Relaxed crystal structures

AgScIr2O6 (Cmmm), relaxed in r2SCAN:
{"group": "Cmmm", "cell": {"a": 7.082, "b": 10.37, "c": 2.954}, "sites": [["Ag", "2a", 0, 0, 0], ["Sc", "2c", 0.5, 0, 0.5], ["Ir", "4f", 0.25, 0.25, 0.5], ["O", "4j", 0, 0.1699, 0.5], ["O", "8p", 0.1814, 0.379, 0]]}

AgScIr2O6 (C2/m), relaxed in r2SCAN:
{"group": "C2/m", "cell": {"a": 5.422, "b": 9.196, "c": 5.99, "beta": 90.43}, "sites": [["Sc", "2a", 0, 0, 0], ["Ir", "4g", 0, 0.3305, 0], ["Ag", "2d", 0.5, 0, 0.5], ["O", "4i", 0.3439, 0, 0.173], ["O", "8j", 0.8268, 0.1737, 0.1661]]}

AgScIr2O6 (Pnma), relaxed in r2SCAN:
{"group": "Pnma", "cell": {"a": 9.302, "b": 9.244, "c": 11.004}, "sites": [["Ag", "8d", 0.7569, 0.5829, 0.6558], ["Sc", "4c", 0.4071, 0.25, 0.0976], ["Ir", "8d", 0.4125, 0.5806, 0.1041], ["Sc", "4c", 0.4488, 0.25, 0.6226], ["Ir", "8d", 0.4399, 0.5791, 0.6153], ["O", "4c", 0.1949, 0.25, 0.1499], ["O", "8d", 0.2029, 0.5828, 0.145], ["O", "4c", 0.12, 0.25, 0.4911], ["O", "8d", 0.1055, 0.5797, 0.4744], ["O", "4c", 0.5479, 0.25, 0.7861], ["O", "8d", 0.5168, 0.584, 0.7873], ["O", "4c", 0.4294, 0.25, 0.4227], ["O", "8d", 0.4174, 0.5779, 0.4366]]}

AgScIr2O6 (C2/m), relaxed in r2SCAN:
{"group": "C2/m", "cell": {"a": 93.968, "b": 3.166, "c": 6.344, "beta": 93.08}, "sites": [["Ir", "4i", 0.017, 0, 0.2636], ["Ir", "4i", 0.5168, 0, 0.7636], ["O", "4i", 0.0169, 0, 0.5723], ["O", "4i", 0.0169, 0, 0.9549], ["O", "4i", 0.504, 0, 0.2535], ["O", "4i", 0.5299, 0, 0.2737], ["Ir", "4i", 0.0506, 0, 0.791], ["Ir", "4i", 0.5508, 0, 0.2913], ["O", "4i", 0.0508, 0, 0.0998], ["O", "4i", 0.0507, 0, 0.4825], ["O", "4i", 0.5377, 0, 0.781], ["O", "4i", 0.5635, 0, 0.8002], ["Ir", "4i", 0.0847, 0, 0.3196], ["Ir", "4i", 0.5843, 0, 0.82], ["O", "4i", 0.0846, 0, 0.6285], ["O", "4i", 0.0842, 0, 1.011], ["O", "4i", 0.5717, 0, 0.3106], ["O", "4i", 0.5977, 0, 0.3264], ["Ir", "4i", 0.1178, 0, 0.8504], ["Ir", "4i", 0.6188, 0, 0.3507], ["O", "4i", 0.119, 0, 0.1588], ["O", "4i", 0.1186, 0, 0.5425], ["O", "4i", 0.605, 0, 0.8437], ["O", "4i", 0.6307, 0, 0.8463], ["O", "4i", 0.6406, 0, 0.4016], ["Sc", "4i", 0.1483, 0, 0.6038], ["O", "4i", 0.6574, 0, 0.7814], ["Ag", "4i", 0.6506, 0, 0.1013], ["Sc", "4i", 0.6778, 0, 0.6864], ["O", "4i", 0.1692, 0, 0.4947], ["O", "4i", 0.1851, 0, 0.8854], ["Ag", "4i", 0.1772, 0, 0.1899], ["Sc", "4i", 0.2067, 0, 0.8111], ["O", "4i", 0.6995, 0, 0.6121], ["O", "4i", 0.7138, 0, 1.0072], ["Ag", "4i", 0.7066, 0, 0.3093], ["Sc", "4i", 0.7356, 0, 0.9361], ["O", "4i", 0.2285, 0, 0.7394], ["O", "4i", 0.2427, 0, 0.1337], ["Ag", "4i", 0.2356, 0, 0.4365]]}

AgScIr2O6 (P-1), relaxed in r2SCAN:
{"group": "P-1", "cell": {"a": 46.87, "b": 3.168, "c": 6.343, "alpha": 90.67, "beta": 92.55, "gamma": 90.18}, "sites": [["Ir", "2i", 0.0339, 0.0018, 0.2613], ["Ir", "2i", 0.0338, 0.5018, 0.7613], ["O", "2i", 0.0339, -0.0011, 0.5702], ["O", "2i", 0.0338, 0.0047, 0.9525], ["O", "2i", 0.008, 0.5004, 0.2531], ["O", "2i", 0.0599, 0.5032, 0.2694], ["Ir", "2i", 0.1014, 0.0055, 0.7842], ["Ir", "2i", 0.1017, 0.5058, 0.2846], ["O", "2i", 0.1018, 0.0028, 0.0933], ["O", "2i", 0.1015, 0.0086, 0.4755], ["O", "2i", 0.0755, 0.5041, 0.7762], ["O", "2i", 0.1273, 0.5067, 0.7911], ["Ir", "2i", 0.1696, 0.0096, 0.3092], ["Ir", "2i", 0.169, 0.5075, 0.8103], ["O", "2i", 0.1697, 0.0051, 0.6187], ["O", "2i", 0.1685, 0.0111, 0.0008], ["O", "2i", 0.1436, 0.5085, 0.3027], ["O", "2i", 0.1955, 0.5124, 0.3116], ["Ir", "2i", 0.2361, 0.0144, 0.8384], ["Ir", "2i", 0.2379, 0.5466, 0.3409], ["O", "2i", 0.239, 0.0338, 0.1479], ["O", "2i", 0.2356, 0.0405, 0.531], ["O", "2i", 0.2104, 0.5118, 0.8371], ["O", "2i", 0.2625, 0.5002, 0.8283], ["O", "2i", 0.2807, 0.6564, 0.3988], ["Sc", "2i", 0.296, 0.2352, 0.6176], ["O", "2i", 0.314, 0.7437, 0.788], ["Ag", "2i", 0.3011, 0.7026, 0.106], ["Sc", "2i", 0.3555, 0.7377, 0.6926], ["O", "2i", 0.3387, 0.2328, 0.504], ["O", "2i", 0.3698, 0.2421, 0.8928], ["Ag", "2i", 0.3546, 0.2314, 0.1989], ["Sc", "2i", 0.4131, 0.2424, 0.8177], ["O", "2i", 0.399, 0.7373, 0.6192], ["O", "2i", 0.4275, 0.7476, 0.0124], ["Ag", "2i", 0.4131, 0.7423, 0.3156], ["Sc", "2i", 0.4711, 0.7475, 0.9379], ["O", "2i", 0.4568, 0.2423, 0.7424], ["O", "2i", 0.4853, 0.2526, 0.1347], ["Ag", "2i", 0.4711, 0.2474, 0.4386]]}

AgScIr2O6 (R3), relaxed in r2SCAN:
{"group": "R3", "cell": {"a": 5.353, "c": 14.282}, "sites": [["Sc", "3a", 0, 0, 0.358], ["Ag", "3a", 0, 0, 0.6209], ["Ir", "3a", 0, 0, 0.1593], ["Ir", "3a", 0, 0, 0.8377], ["O", "9b", 0.3204, 0.062, 0.2441], ["O", "9b", 0.68, 1.0079, 0.7614]]}

AgScIr2O6 (P-1), relaxed in r2SCAN:
{"group": "P-1", "cell": {"a": 11.515, "b": 3.155, "c": 6.32, "alpha": 92.22, "beta": 87.95, "gamma": 92}, "sites": [["Ir", "2i", 0.1331, 0.019, 0.2498], ["Ir", "2i", 0.1429, 0.5473, 0.7496], ["O", "2i", 0.1504, 0.0303, 0.5561], ["O", "2i", 0.1303, 0.0481, 0.9422], ["O", "2i", 0.0281, 0.5046, 0.2703], ["O", "2i", 0.2416, 0.5184, 0.2234], ["O", "2i", 0.3161, 0.6623, 0.789], ["Sc", "2i", 0.3773, 0.2331, 0.9962], ["O", "2i", 0.4592, 0.7604, 0.1523], ["Ag", "2i", 0.3969, 0.7262, 0.4782]]}

IrO2 (Pnma), relaxed in r2SCAN:
{"group": "Pnma", "cell": {"a": 8.588, "b": 3.137, "c": 10.674}, "sites": [["Ir", "4c", 0.4136, 0.25, 0.1058], ["Ir", "4c", 0.4476, 0.25, 0.6191], ["O", "4c", 0.0324, 0.25, 0.7112], ["O", "4c", 0.114, 0.25, 0.4878], ["O", "4c", 0.1921, 0.25, 0.154], ["O", "4c", 0.4186, 0.25, 0.4335]]}

AgScIr2O6 (P-1), relaxed in r2SCAN:
{"group": "P-1", "cell": {"a": 3.164, "b": 6.325, "c": 23.389, "alpha": 86.03, "beta": 89.48, "gamma": 88.69}, "sites": [["Ag", "2i", 0.2084, 0.0759, 0.167], ["Ag", "2i", 0.2605, 0.9707, 0.9405], ["Sc", "2i", 0.2453, 0.5377, 0.0578], ["Sc", "2i", 0.2621, 0.4395, 0.8226], ["Ir", "2i", 0.0021, 0.2633, 0.4329], ["Ir", "2i", 0.0452, 0.7891, 0.2939], ["Ir", "2i", 0.486, 0.7103, 0.7021], ["Ir", "2i", 0.4956, 0.2353, 0.5689], ["O", "2i", -0.0013, 0.6783, 0.7552], ["O", "2i", 0.002, 0.7477, 0.4832], ["O", "2i", 0.01, 0.2688, 0.3497], ["O", "2i", 0.0086, 0.7851, 0.379], ["O", "2i", 0.1588, 0.7655, 0.208], ["O", "2i", 0.2453, 0.6521, 0.9713], ["O", "2i", 0.2517, 0.4048, 0.1411], ["O", "2i", 0.2645, 0.289, 0.908], ["O", "2i", 0.4582, 0.4032, 0.701], ["O", "2i", 0.4698, 0.017, 0.7085], ["O", "2i", 0.4914, 0.928, 0.5659], ["O", "2i", 0.497, 0.4557, 0.4308]]}
